Relaxed surfaces of Mg4Si7O18 (Cccm)

Miller indices refer to the conventional cell with roughly a = 17.4 Å, b = 9.7 Å, c = 9.2 Å. A slab's termination, or an adsorbate's site, needn't be the most stable one. Unless it was free, the lattice is the bulk crystal's, which may come from another functional.

A (110) slab (16 Mg, 72 O and 28 Si atoms), relaxed in r2SCAN with the first 62 atoms held:
116
Lattice="9.4175 0 0 0 9.7695 0 0 0 31.6447" pbc="T T F"
Si 4.709 0.765 11.768
Si 0 9.13 11.797
O 3.353 6.947 11.886
O 6.065 6.947 11.886
O 1.303 3.226 12.036
O 8.114 3.226 12.036
Mg 2.354 4.901 12.103
Mg 7.063 4.901 12.103
O 0 0.907 12.15
O 4.709 9.088 12.542
Si 0 2.519 12.619
Si 4.709 7.514 12.7
O 4.709 1.857 12.968
O 0 8.17 13.055
O 1.318 5.913 13.516
O 8.099 5.913 13.516
O 3.406 4.079 13.564
O 6.012 4.079 13.564
Si 4.709 3.212 13.861
Si 0 6.753 13.881
O 0 2.568 14.242
O 4.709 7.003 14.202
Mg 2.259 4.885 14.841
Mg 7.159 4.885 14.841
O 0 7.201 15.44
O 4.709 2.766 15.479
Si 0 3.017 15.8
Si 4.709 6.557 15.82
O 3.406 5.69 16.117
O 6.012 5.69 16.117
O 1.318 3.857 16.166
O 8.099 3.857 16.166
O 0 1.6 16.626
O 4.709 7.913 16.713
Si 4.709 2.256 16.981
O 4.709 0.682 17.139
Si 0 7.251 17.062
O 0 8.863 17.531
Mg 2.354 4.869 17.578
Mg 7.063 4.869 17.578
O 1.303 6.544 17.645
O 8.114 6.544 17.645
O 3.353 2.822 17.795
O 6.065 2.822 17.795
Si 0 0.64 17.884
Si 4.709 9.005 17.913
O 1.356 1.036 18.793
O 8.062 1.036 18.793
O 3.391 8.876 18.819
O 6.027 8.876 18.819
Si 2.354 2.324 19
Si 7.063 2.324 19
Mg 2.45 7.208 19
Mg 6.967 7.208 19
O 1.356 3.611 19.207
O 8.062 3.611 19.207
O 3.391 5.541 19.181
O 6.027 5.541 19.181
Si 0 4.007 20.116
Si 4.709 5.412 20.088
O 3.353 1.825 20.205
O 6.065 1.825 20.205
O 4.709 9.055 8.102
O 0 6.749 8.327
O 4.709 5.958 8.7
O 4.709 3.009 8.772
Si 4.709 7.567 8.843
Mg 3.03 0.189 9.059
Mg 6.387 0.189 9.059
O 1.39 1.82 9.127
O 8.028 1.82 9.127
Si 0 2.566 9.186
O 0 4.147 9.326
Si 0 5.829 9.549
O 3.206 7.906 9.53
O 6.212 7.906 9.53
Si 4.709 4.4 9.554
O 3.381 4.416 10.503
O 6.036 4.416 10.503
Mg 2.591 2.659 10.567
Mg 6.826 2.659 10.567
O 1.303 6.107 10.597
O 8.115 6.107 10.597
O 3.419 0.916 10.811
O 5.998 0.916 10.811
Si 2.253 7.41 10.759
Si 7.165 7.41 10.759
O 1.344 8.741 10.933
O 8.074 8.741 10.933
O 0 5.569 20.313
O 1.311 7.855 20.392
O 8.107 7.855 20.392
Mg 2.289 9.551 20.569
Mg 7.128 9.551 20.569
Si 4.709 2.416 20.949
O 4.709 4.003 20.894
Si 0 7.104 20.905
O 4.709 6.607 21.226
O 0 3.164 21.463
O 1.358 0.909 21.816
O 8.06 0.909 21.816
Si 4.709 8.103 21.79
O 3.38 8.847 22.029
O 6.038 8.847 22.029
Si 0 1.672 22.203
O 4.709 1.933 22.449
O 0 6.901 22.53
Mg 1.741 0.527 23.823
Mg 7.677 0.527 23.823
O 0 1.602 23.823
Si 0 7.929 23.759
Si 4.709 1.395 23.962
O 1.365 8.458 24.254
O 8.052 8.458 24.254
O 3.32 1.235 24.595
O 6.098 1.235 24.595

A (001) slab (16 Mg, 72 O and 28 Si atoms), relaxed in r2SCAN with the first 64 atoms held:
116
Lattice="9.5292 0 0 4.7646 8.5289 0 0 0 33.1703" pbc="T T F"
O 5.573 1.023 11.922
O 3.038 2.721 11.884
O 8.654 4.184 11.869
O 5.64 4.345 11.869
O 11.256 5.808 11.884
O 8.72 7.506 11.922
Mg 2.382 4.264 12.824
Si 4.765 0 12.92
Mg 4.765 2.915 12.92
Mg 9.529 5.614 12.92
Mg 7.147 4.264 13.016
O 3.956 1.023 13.919
O 10.338 7.506 13.919
O 6.492 2.721 13.956
O 10.404 4.184 13.971
O 3.89 4.345 13.971
O 7.802 5.808 13.956
O 7.19 0.526 15.274
Si 2.969 0.926 15.274
O 1.907 2.104 15.274
Si 7.22 2.166 15.274
O 8.8 2.534 15.274
Si 10.24 3.282 15.274
Si 4.053 5.247 15.274
O 5.494 5.995 15.274
Si 7.074 6.363 15.274
O 12.387 6.425 15.274
Si 11.325 7.603 15.274
O 7.103 8.003 15.274
O 3.956 1.023 16.63
O 6.492 2.721 16.593
O 10.404 4.184 16.578
O 3.89 4.345 16.578
O 7.802 5.808 16.593
O 10.338 7.506 16.63
Mg 7.147 4.264 17.533
Si 4.765 0 17.629
Mg 4.765 2.915 17.629
Mg 9.529 5.614 17.629
Mg 2.382 4.264 17.725
O 5.573 1.023 18.627
O 8.72 7.506 18.627
O 3.038 2.721 18.665
O 8.654 4.184 18.68
O 5.64 4.345 18.68
O 11.256 5.808 18.665
O 2.339 0.526 19.983
Si 6.56 0.926 19.983
O 7.623 2.104 19.983
Si 2.309 2.166 19.983
O 10.259 2.534 19.983
Si 8.818 3.282 19.983
Si 5.476 5.247 19.983
O 4.035 5.995 19.983
O 6.671 6.425 19.983
Si 11.985 6.363 19.983
Si 7.734 7.603 19.983
O 11.955 8.003 19.983
O 5.573 1.023 21.339
O 3.038 2.721 21.301
O 8.654 4.184 21.286
O 5.64 4.345 21.286
O 11.256 5.808 21.301
O 8.72 7.506 21.339
O 3.709 0.334 7.286
O 5.145 3.569 7.448
O 10.341 6.888 7.591
Mg 4.183 2.035 7.863
Si 9.432 8.018 8.186
Mg 6.687 4.114 8.398
Mg 3.863 4.578 8.563
Mg 10.033 5.474 8.828
O 5.427 0.79 9.171
O 2.985 2.876 9.179
O 8.577 4.132 9.153
O 5.488 5.264 9.372
O 11.935 5.607 9.393
O 8.62 7.127 9.396
O 2.452 0.621 10.417
O 7.458 2.168 10.412
Si 6.43 0.902 10.471
Si 2.313 2.252 10.504
O 10.217 2.55 10.533
Si 8.75 3.259 10.542
O 11.937 8.037 10.547
Si 7.723 7.666 10.639
Si 12.165 6.449 10.749
Si 5.46 5.609 10.926
O 6.62 6.682 11.165
O 4.123 6.384 11.329
Mg 2.393 4.256 22.207
Si 4.735 0.003 22.305
Mg 4.799 2.846 22.314
Mg 9.551 5.582 22.437
Mg 7.148 4.332 22.473
O 7.867 0.438 23.058
O 1.186 1.352 23.066
O 3.888 1.034 23.228
O 10.386 7.541 23.261
O 6.509 2.762 23.43
O 10.48 4.091 23.449
O 7.847 5.836 23.39
O 3.912 4.337 23.453
Si 11.781 7.971 24.035
Si 2.424 0.906 24.062
Si 7.508 1.722 24.111
Si 10.34 2.639 24.089
Si 4.248 5.609 24.279
O 12.561 6.62 24.471
O 8.849 2.398 24.68
O 7.164 7.997 24.68
O 5.648 5.945 24.802
Si 7.364 6.35 24.871
O 6.772 0.617 25.142
O 2.11 2.193 25.05
O 8.067 5.84 26.12

A (101) slab (24 Mg, 108 O and 42 Si atoms), relaxed in r2SCAN with the first 80 atoms held:
174
Lattice="9.5292 0 0 0 19.4848 0 0 0 28.8903" pbc="T T F"
Si 2.309 4.172 11.37
Si 2.455 13.914 11.37
O 0.729 4.494 11.548
O 4.035 14.237 11.548
Si 8.818 5.149 11.909
Si 5.476 14.892 11.909
O 5.573 2.516 12.004
O 1.727 7.998 11.976
O 8.72 12.258 12.004
O 3.038 17.74 11.976
Si 4.765 1.138 12.384
Si 0 10.88 12.384
O 3.038 4.02 12.792
O 8.72 9.502 12.764
O 1.727 13.763 12.792
O 5.573 19.245 12.764
Si 5.476 6.869 12.859
Si 8.818 16.611 12.859
O 4.035 7.524 13.22
O 0.729 17.266 13.22
Si 2.455 7.846 13.398
O 6.671 7.901 13.428
Si 2.309 17.589 13.398
O 7.623 17.643 13.428
O 8.654 5.309 13.486
O 5.64 15.051 13.486
O 5.64 5.45 13.564
O 8.654 15.192 13.564
O 3.956 1.551 13.752
Mg 4.765 3.69 13.793
O 0.809 11.293 13.752
Mg 0 13.432 13.793
Si 7.734 8.932 13.998
Si 6.56 18.675 13.998
O 2.426 9.282 14.191
O 2.339 19.024 14.191
O 1.727 6.724 14.284
O 3.038 16.466 14.284
Mg 2.382 4.918 14.361
Mg 2.382 14.66 14.361
Mg 7.147 4.825 14.529
Mg 7.147 14.567 14.529
O 6.492 3.019 14.606
O 7.802 12.761 14.606
O 7.19 0.46 14.699
O 7.103 10.203 14.699
Si 2.969 0.81 14.893
Si 1.796 10.553 14.893
Mg 0 6.052 15.097
O 8.72 8.192 15.138
Mg 4.765 15.795 15.097
O 5.573 17.934 15.138
O 0.875 4.293 15.327
O 3.89 14.035 15.327
O 3.89 4.434 15.404
O 0.875 14.176 15.404
O 1.907 1.842 15.462
Si 7.22 1.896 15.492
O 2.858 11.584 15.462
Si 7.074 11.638 15.492
O 8.8 2.218 15.67
O 5.494 11.961 15.67
Si 0.711 2.874 16.032
Si 4.053 12.616 16.032
O 3.956 0.24 16.127
O 7.802 5.722 16.098
O 0.809 9.983 16.127
O 6.492 15.464 16.098
Si 0 8.604 16.506
Si 4.765 18.347 16.506
O 6.492 1.745 16.914
O 0.809 7.226 16.886
O 7.802 11.487 16.914
O 3.956 16.969 16.886
Si 4.053 4.593 16.981
Si 0.711 14.335 16.981
O 5.494 5.248 17.343
O 8.8 14.991 17.343
Si 7.074 5.571 17.521
Si 7.22 15.313 17.521
O 3.914 9.604 7.118
O 0.851 19.346 7.118
O 4.573 3.852 7.614
O 0.191 13.594 7.614
O 6.301 1.432 8.197
O 7.993 11.175 8.197
Si 5.094 2.595 8.438
Si 9.2 12.337 8.438
Si 4.17 9.101 8.531
Si 0.595 18.844 8.531
Mg 3.961 5.413 8.619
Mg 0.804 15.155 8.619
O 3.817 1.629 8.83
O 0.948 11.372 8.83
O 3.98 7.476 8.951
O 0.785 17.219 8.951
O 5.834 9.328 9.078
O 8.459 19.07 9.078
Si 7.09 0.487 9.298
Si 7.204 10.229 9.298
O 1.636 0.154 9.739
O 5.784 3.453 9.702
O 3.128 9.896 9.739
O 8.51 13.195 9.702
O 8.163 9.045 9.903
O 6.131 18.787 9.903
Si 2.771 1.29 10.006
Si 1.993 11.033 10.006
Mg 6.934 7.549 10.207
Mg 7.36 17.291 10.207
O 3.004 5.287 10.4
O 1.76 15.03 10.4
O 7.478 1.551 10.506
O 6.816 11.293 10.506
O 2.274 2.683 10.653
O 2.49 12.425 10.653
Mg 3.418 7.221 10.8
Mg 1.346 16.964 10.8
Si 6.726 2.927 10.881
Si 7.568 12.669 10.881
O 8.538 6.565 11.106
Mg 0.025 8.312 11.101
O 5.756 16.307 11.106
Mg 4.739 18.054 11.101
O 3.825 0.634 11.181
O 0.939 10.377 11.181
O 5.456 6.942 11.256
O 8.838 16.684 11.256
O 7.679 4.058 11.445
O 6.615 13.801 11.445
O 2.934 5.7 17.416
O 1.831 15.443 17.416
O 0.686 2.9 17.66
O 3.794 3.15 17.746
O 8.524 9.084 17.727
O 4.079 12.642 17.66
O 0.971 12.892 17.746
O 5.77 18.827 17.727
Mg 4.796 1.411 17.803
O 5.868 9.662 17.793
Mg 9.498 11.154 17.803
O 8.426 19.404 17.793
Mg 7.98 2.496 17.897
Mg 6.314 12.238 17.897
Si 1.803 6.591 18.162
Si 2.962 16.333 18.162
O 7.056 7.048 18.262
O 7.238 16.79 18.262
O 7.752 4.38 18.368
Si 7.041 8.639 18.417
O 6.542 14.122 18.368
Si 7.253 18.382 18.417
Mg 2.236 2.088 18.512
Mg 2.528 11.83 18.512
O 2.444 7.933 18.747
O 2.32 17.676 18.747
O 3.381 0.623 18.843
O 1.384 10.365 18.843
O 0.93 5.672 19.105
O 3.834 15.415 19.105
Mg 9.421 4.158 19.27
Mg 4.872 13.9 19.27
Si 8.914 0.424 19.377
Si 5.38 10.167 19.377
O 0.984 0.306 19.498
O 3.78 10.048 19.498
O 8.599 1.994 19.615
O 5.695 11.736 19.615
Si 2.248 9.243 19.75
Si 2.516 18.986 19.75
O 6.592 9.137 19.937
O 7.702 18.88 19.937
O 1.861 9.029 21.206
O 2.903 18.772 21.206

A (111) slab (16 Mg, 72 O and 28 Si atoms), relaxed in r2SCAN with the first 44 atoms held:
116
Lattice="9.7695 0 0 4.6474 12.5657 0 0 0 26.6015" pbc="T T F"
O 8.876 0.093 11.192
O 7.873 2.674 11.422
O 3.048 4.326 11.521
O 10.338 8.905 11.481
O 5.329 10.558 11.578
Mg 7.208 0.917 11.679
Si 2.324 0.989 11.742
Mg 9.532 7.2 11.679
Si 6.903 10.454 11.696
Si 7.166 4.037 11.849
O 12.56 10.276 11.897
O 10.56 5.618 12.049
O 7.47 12.009 11.984
O 3.611 1.875 12.248
O 5.554 3.726 12.2
Si 4.007 3.493 12.464
O 1.036 1.6 12.558
Si 11.204 9.685 12.566
Mg 4.869 0.048 12.808
O 7.414 9.459 12.822
O 7.873 4.628 13.148
O 10.338 10.858 13.207
O 8.727 7.215 13.395
O 6.544 0.88 13.454
Mg 9.548 5.46 13.794
O 11.65 8.614 13.779
O 3.611 3.907 14.043
Si 7.86 8.388 14.035
Si 10.409 2.015 14.137
O 8.863 1.781 14.402
O 10.806 3.633 14.354
O 11.595 6.064 14.617
O 8.504 12.455 14.552
O 6.504 7.797 14.704
Si 7.251 1.471 14.753
Si 2.324 4.518 14.859
Mg 7.208 4.59 14.923
Si 12.161 7.62 14.905
Mg 9.532 10.873 14.923
O 3.966 7.515 15.023
O 1.6 1.182 15.08
O 8.727 9.168 15.12
O 6.544 2.833 15.179
O 5.541 5.415 15.41
O 13.158 12.288 7.097
O 11.432 5.516 7.56
O 8.053 9.527 7.676
O 1.803 1.809 7.75
Mg 4.427 10.962 7.904
Si 7.941 0.788 8.084
Mg 10.324 3.952 8.133
O 3.841 7.124 8.132
O 8.581 4.916 8.314
O 5.558 9.172 8.297
Si 5.3 7.579 8.373
O 6.281 11.62 8.374
O 6.428 0.599 8.52
Si 11.951 6.675 8.47
O 11.277 8.156 8.529
O 6.476 6.62 8.632
Si 6.997 10.136 8.629
Si 2.318 0.672 8.661
O 8.798 1.922 8.704
Mg 9.402 8.705 8.747
O 3.864 0.206 8.859
O 10.207 10.691 9.184
Si 7.88 5.856 9.345
Si 9.975 12.266 9.396
O 13.336 10.545 9.555
Mg 11.636 9.57 9.849
O 8.72 7.157 9.856
O 12.041 6.192 10.025
O 10.662 3.79 10.102
O 1.779 1.037 10.227
O 7.388 9.989 10.204
Mg 9.579 2.137 10.519
O 7.187 5.147 10.652
O 5.575 0.159 10.924
Si 11.444 4.946 10.897
Si 13.676 11.096 11.041
Si 5.389 6.978 15.56
Si 2.973 0.561 15.705
O 8.842 5.348 15.678
O 7.23 0.361 15.949
Mg 4.837 3.371 16.082
O 2.868 4.471 16.374
O 11.676 8.084 16.397
O 3.755 1.718 16.499
O 7.023 11.881 16.577
O 10.344 10.916 16.745
Mg 7.429 8.504 16.752
O 5.728 7.529 17.047
Si 9.089 5.807 17.206
Si 11.184 12.217 17.257
O 8.858 7.383 17.418
O 10.553 5.302 17.742
O 5.619 3.585 17.897
Si 2.329 4.836 17.94
Mg 9.662 9.369 17.855
Si 12.067 7.937 17.973
O 12.588 11.453 17.97
O 7.989 4.909 18.081
O 7.787 9.917 18.073
Si 7.113 11.398 18.131
O 3.014 6.453 18.228
Si 3.995 10.495 18.228
O 5.836 0.592 18.288
O 3.737 8.901 18.304
Mg 4.093 1.555 18.469
Si 6.476 4.719 18.518
O 5.454 10.949 18.469
Mg 4.867 7.111 18.698
O 2.844 3.698 18.851
O 11.011 8.547 18.925
O 7.632 12.557 19.042
O 5.906 5.785 19.504
